Computed properties of Pd2Zn5 (P4/mbm)

The starting structure is a guess, made by putting other elements into another crystal's structure, and relaxing or resizing it with learned potentials.

r2SCAN: meta-GGA DFT (our DFT code), gave the structure
HSE06: hybrid DFT (our DFT code), at the r2SCAN geometry
PBEsol: plane-wave DFT (our DFT code), relaxed for itself
MACE-MPA-0: machine-learned potential, relaxed for itself

Computing times, on virtual CPUs of a shared AMD EPYC server
Method | k-points | One run
r2SCAN (our DFT code) | 4×4×13 | 90 s on 1 CPU
r2SCAN (GPAW) | 4×4×13 | not given
PBEsol (our DFT code) | 4×4×13 | 54 s on 1 CPU
OFR2 (VASP) | 4×4×13 | not given
r2SCAN (our DFT code, second run) | 4×4×13 | 50 s on 1 CPU
HSE06 (our DFT code) | 4×4×12 | 60 s on 8 CPUs
MACE-MPA-0 | n/a | under 1 s on 1 CPU
One run is the wall time to compute the 14-atom cell from scratch, at fixed geometry with those k-points, plus any analysis of its bands, orbitals and charges, which differs between methods.

HSE06 tends to make a metal's bands too wide and its moments too large, so a GGA is often nearer to measurement. The density of states is a broadened average over interpolated bands, and can be 20% or more from the value at the Fermi level itself.

data_Pd2Zn5
_symmetry_space_group_name_H-M 'P4/mbm'
_symmetry_Int_Tables_number 127
_cell_length_a 8.742
_cell_length_b 8.742
_cell_length_c 2.733
_cell_angle_alpha 90
_cell_angle_beta 90
_cell_angle_gamma 90
loop_
_atom_site_label
_atom_site_fract_x
_atom_site_fract_y
_atom_site_fract_z
Zn1 0 0.5 0.5
Zn2 0.0582 0.2054 0.5
Pd1 0.3174 0.1826 0

Formation energy (eV/atom): r2SCAN gives −0.325, PBEsol gives −0.318, MACE-MPA-0 gives −0.341
Volume per atom (Å³): r2SCAN gives 14.92, PBEsol gives 14.67, MACE-MPA-0 gives 15.47
Bulk modulus (GPa): PBEsol gives 125, MACE-MPA-0 gives 101
Density of states within 0.4 eV of E_F (states/eV per atom): r2SCAN gives 0.34, HSE06 gives 0.29, PBEsol gives 0.35
Shear modulus (GPa): PBEsol gives 39, MACE-MPA-0 gives 39
Debye temperature from elasticity (K): PBEsol gives 291, MACE-MPA-0 gives 291
Highest phonon at Γ (cm⁻¹): PBEsol gives 237, MACE-MPA-0 gives 209

It has no band gap in r2SCAN, and the states at the Fermi level are mainly Zn p and Pd d. It has none in HSE06 either.

At 0 K, PBEsol finds no imaginary vibration at the zone centre.